Relaxed structures: P63/mmc Zr(10-11) on P21/c As2Se3(010)

8 cells of Zr(10-11) on 3 of As2Se3(010), with [10-1-2] along [101]; the film is strained by +3.6% and −0.3% in the plane and −1.7% along its normal. The learned potential PET-MAD placed the film on the substrate, for up to three pairs of terminations. DFT then relaxed up to 6 Å on each side of the interface, with the rest of the substrate held and the rest of the film rigid, and the same atoms of each slab alone.

The interface (As60Se90Zr80), relaxed in r2SCAN+rVV10:
230
Lattice="-0.1093 12.1222 0 -12.9189 0 0 0 0 48" pbc="T T F"
Se -10.605 10.37 6.848
Se -6.299 10.37 6.848
Se -1.993 10.37 6.848
Se -10.54 4.961 7.004
Se -6.233 4.961 7.004
Se -1.927 4.961 7.004
As -9.066 12.05 7.697
As -4.759 12.05 7.697
As -0.453 12.05 7.697
As -8.979 3.297 7.84
As -4.673 3.297 7.84
As -0.366 3.297 7.84
Se -12.588 7.639 7.897
Se -8.281 7.639 7.897
Se -3.975 7.639 7.897
Se -10.387 1.573 8.836
Se -6.081 1.573 8.836
Se -1.774 1.573 8.836
As -11.174 9.346 8.931
As -6.867 9.346 8.931
As -2.561 9.346 8.931
As -11.174 6.024 9.05
As -6.868 6.024 9.05
As -2.561 6.024 9.05
Se -12.748 11.004 9.755
Se -8.441 11.004 9.755
Se -4.135 11.004 9.755
Se -12.702 4.325 9.932
Se -8.396 4.325 9.932
Se -4.09 4.325 9.932
Se -8.796 7.921 11.832
Se -4.489 7.921 11.832
Se -0.183 7.921 11.832
Se -8.742 1.185 12.117
Se -4.435 1.185 12.117
Se -0.129 1.185 12.117
As -10.304 6.195 12.68
As -5.997 6.195 12.68
As -1.691 6.195 12.68
As -10.311 2.859 12.898
As -6.005 2.859 12.898
As -1.698 2.859 12.898
Se -11.113 10.65 12.944
Se -6.807 10.65 12.944
Se -2.501 10.65 12.944
Se -8.906 4.589 13.905
Se -4.599 4.589 13.905
Se -0.293 4.589 13.905
As -12.519 8.92 13.951
As -8.212 8.92 13.951
As -3.906 8.92 13.951
As -12.402 0.134 14.169
As -8.096 0.134 14.169
As -3.79 0.134 14.169
Se -10.949 7.246 14.732
Se -6.643 7.246 14.732
Se -2.337 7.246 14.732
Se -10.894 1.86 15.017
Se -6.588 1.86 15.017
Se -2.281 1.86 15.017
Se -10.747 10.262 16.823
Se -6.441 10.262 16.823
Se -2.134 10.262 16.823
Se -10.692 4.877 17.108
Se -6.385 4.877 17.108
Se -2.079 4.877 17.108
As -9.239 11.988 17.671
As -4.932 11.988 17.671
As -0.626 11.988 17.671
As -9.122 3.203 17.889
As -4.816 3.203 17.889
As -0.51 3.203 17.889
Se -12.735 7.533 17.935
Se -8.429 7.533 17.935
Se -4.123 7.533 17.935
Se -10.527 1.472 18.896
Se -6.221 1.472 18.896
Se -1.915 1.472 18.896
As -11.33 9.264 18.942
As -7.024 9.264 18.942
As -2.717 9.264 18.942
As -11.337 5.927 19.16
As -7.031 5.927 19.16
As -2.725 5.927 19.16
Se -12.899 10.938 19.723
Se -8.593 10.938 19.723
Se -4.287 10.938 19.723
Se -12.845 4.201 20.008
Se -8.539 4.201 20.008
Se -4.233 4.201 20.008
Se -8.796 7.921 21.814
Se -4.489 7.921 21.814
Se -0.183 7.921 21.814
Se -8.742 1.185 22.099
Se -4.435 1.185 22.099
Se -0.129 1.185 22.099
As -10.304 6.195 22.662
As -5.997 6.195 22.662
As -1.691 6.195 22.662
As -10.311 2.859 22.88
As -6.005 2.859 22.88
As -1.698 2.859 22.88
Se -11.113 10.65 22.926
Se -6.807 10.65 22.926
Se -2.501 10.65 22.926
Se -8.906 4.589 23.887
Se -4.599 4.589 23.887
Se -0.293 4.589 23.887
As -12.519 8.92 23.933
As -8.212 8.92 23.933
As -3.906 8.92 23.933
As -12.402 0.134 24.151
As -8.096 0.134 24.151
As -3.79 0.134 24.151
Se -10.949 7.246 24.714
Se -6.643 7.246 24.714
Se -2.337 7.246 24.714
Se -10.894 1.86 24.999
Se -6.588 1.86 24.999
Se -2.281 1.86 24.999
Se -11.172 10.131 26.965
Se -1.254 4.265 27.173
As -8.76 3.304 27.251
Se -10.541 4.87 27.277
As -12.248 3.135 27.444
Se -7.155 5.032 27.383
Se -7.982 8.915 27.402
As -5.118 3.899 27.526
Se -5.133 11.15 27.581
As -9.026 10.943 27.651
As -3.275 0.599 28.016
Se -3.978 6.022 28.008
Se -1.775 10.879 28.022
As -12.455 11.892 28.009
Se -0.231 6.677 28.359
Se -6.906 1.619 29.188
As -5.567 7.5 29.161
As -8.718 7.388 29.334
As -2.025 7.854 29.345
Se -10.218 1.54 29.376
Se -0.651 1.681 29.593
As -11.113 7.992 29.63
Zr -5.327 12.007 30.043
Se -5.278 4.053 30.509
Se -6.954 10.137 30.642
Zr -8.638 12.11 30.57
Se -8.573 4.069 30.679
Se -11.764 4.173 30.71
As -2.069 4.185 30.782
Zr -3.708 6.125 30.808
Se -3.737 10.062 30.813
As -10.306 10.185 30.769
Zr -2.199 12.072 30.779
Zr -11.802 0.1 30.947
Zr -6.967 6.016 30.972
Zr -0.439 6.196 31.004
Se -0.484 10.153 31.013
Zr -10.133 6.065 31.411
Zr -6.864 2.413 31.797
Zr -3.685 2.444 31.874
Zr -5.362 8.456 31.914
Zr -8.586 8.577 31.93
Zr -10.139 2.487 31.963
Zr -0.468 2.588 32.081
Zr -2.117 8.531 32.149
Zr -11.769 8.635 32.368
Zr -5.294 4.609 33.516
Zr -6.969 10.776 33.451
Zr -8.475 4.541 33.611
Zr -2.157 4.679 33.591
Zr -10.122 10.809 33.597
Zr -3.835 10.757 33.55
Zr -11.752 4.603 33.688
Zr -0.614 10.819 33.689
Zr -6.979 7.247 34.131
Zr -11.713 1.265 34.211
Zr -8.442 1.265 34.152
Zr -5.286 1.33 34.224
Zr -2.111 1.27 34.165
Zr -0.473 7.209 34.241
Zr -3.772 7.296 34.213
Zr -10.121 7.233 34.329
Zr -10.137 3.194 36.114
Zr -6.907 3.194 36.114
Zr -3.677 3.194 36.114
Zr -0.448 3.194 36.114
Zr -11.806 9.256 36.114
Zr -8.577 9.256 36.114
Zr -5.347 9.256 36.114
Zr -2.117 9.256 36.114
Zr -11.777 5.993 36.517
Zr -8.547 5.993 36.517
Zr -5.317 5.993 36.517
Zr -2.088 5.993 36.517
Zr -10.217 12.055 36.517
Zr -6.987 12.055 36.517
Zr -3.757 12.055 36.517
Zr -0.528 12.055 36.517
Zr -11.75 1.782 38.524
Zr -8.52 1.782 38.524
Zr -5.29 1.782 38.524
Zr -2.061 1.782 38.524
Zr -10.19 7.843 38.524
Zr -6.96 7.843 38.524
Zr -3.73 7.843 38.524
Zr -0.501 7.843 38.524
Zr -10.138 4.561 38.98
Zr -6.908 4.561 38.98
Zr -3.678 4.561 38.98
Zr -0.448 4.561 38.98
Zr -11.807 10.622 38.98
Zr -8.577 10.622 38.98
Zr -5.348 10.622 38.98
Zr -2.118 10.622 38.98
Zr -10.135 0.483 40.839
Zr -6.905 0.483 40.839
Zr -3.675 0.483 40.839
Zr -0.446 0.483 40.839
Zr -11.804 6.544 40.839
Zr -8.575 6.544 40.839
Zr -5.345 6.544 40.839
Zr -2.115 6.544 40.839
Zr -11.751 3.214 41.214
Zr -8.522 3.214 41.214
Zr -5.292 3.214 41.214
Zr -2.062 3.214 41.214
Zr -10.191 9.275 41.214
Zr -6.962 9.275 41.214
Zr -3.732 9.275 41.214
Zr -0.502 9.275 41.214

The strained slab of P63/mmc Zr(10-11) alone (Zr80), relaxed in r2SCAN+rVV10:
80
Lattice="-0.1093 12.1222 0 -12.9189 0 0 0 0 23.04" pbc="T T F"
Zr -10.128 5.904 6.616
Zr -6.899 5.903 6.616
Zr -3.668 5.903 6.615
Zr -0.44 5.903 6.616
Zr -11.798 11.964 6.616
Zr -8.569 11.965 6.615
Zr -5.338 11.964 6.616
Zr -2.109 11.964 6.615
Zr -10.07 2.621 6.995
Zr -6.843 2.621 6.994
Zr -3.611 2.621 6.995
Zr -0.383 2.622 6.995
Zr -11.74 8.682 6.995
Zr -8.511 8.682 6.994
Zr -5.281 8.681 6.995
Zr -2.052 8.682 6.994
Zr -11.73 4.585 8.876
Zr -8.5 4.585 8.876
Zr -5.271 4.585 8.876
Zr -2.041 4.583 8.877
Zr -10.17 10.646 8.876
Zr -6.941 10.646 8.875
Zr -3.712 10.644 8.876
Zr -0.481 10.644 8.876
Zr -11.678 1.31 9.293
Zr -8.448 1.31 9.293
Zr -5.218 1.31 9.293
Zr -1.989 1.308 9.293
Zr -10.118 7.371 9.293
Zr -6.888 7.371 9.293
Zr -3.658 7.37 9.293
Zr -0.429 7.37 9.293
Zr -10.086 3.126 11.318
Zr -6.857 3.126 11.318
Zr -3.627 3.126 11.318
Zr -0.397 3.126 11.318
Zr -11.756 9.187 11.318
Zr -8.526 9.187 11.318
Zr -5.296 9.187 11.318
Zr -2.067 9.187 11.318
Zr -11.727 5.925 11.721
Zr -8.497 5.925 11.721
Zr -5.267 5.925 11.721
Zr -2.037 5.925 11.721
Zr -10.166 11.986 11.721
Zr -6.937 11.986 11.721
Zr -3.707 11.986 11.721
Zr -0.477 11.986 11.721
Zr -11.699 1.713 13.727
Zr -8.47 1.713 13.727
Zr -5.24 1.713 13.727
Zr -2.01 1.713 13.727
Zr -10.139 7.774 13.727
Zr -6.909 7.774 13.727
Zr -3.68 7.774 13.727
Zr -0.45 7.774 13.727
Zr -10.087 4.492 14.183
Zr -6.857 4.492 14.183
Zr -3.628 4.492 14.183
Zr -0.398 4.492 14.183
Zr -11.757 10.553 14.183
Zr -8.527 10.553 14.183
Zr -5.297 10.553 14.183
Zr -2.067 10.553 14.183
Zr -10.084 0.414 16.043
Zr -6.855 0.414 16.043
Zr -3.625 0.414 16.043
Zr -0.395 0.414 16.043
Zr -11.754 6.476 16.043
Zr -8.524 6.476 16.043
Zr -5.294 6.476 16.043
Zr -2.065 6.476 16.043
Zr -11.701 3.145 16.417
Zr -8.471 3.145 16.417
Zr -5.242 3.145 16.417
Zr -2.012 3.145 16.417
Zr -10.141 9.206 16.417
Zr -6.911 9.206 16.417
Zr -3.681 9.206 16.417
Zr -0.452 9.206 16.417
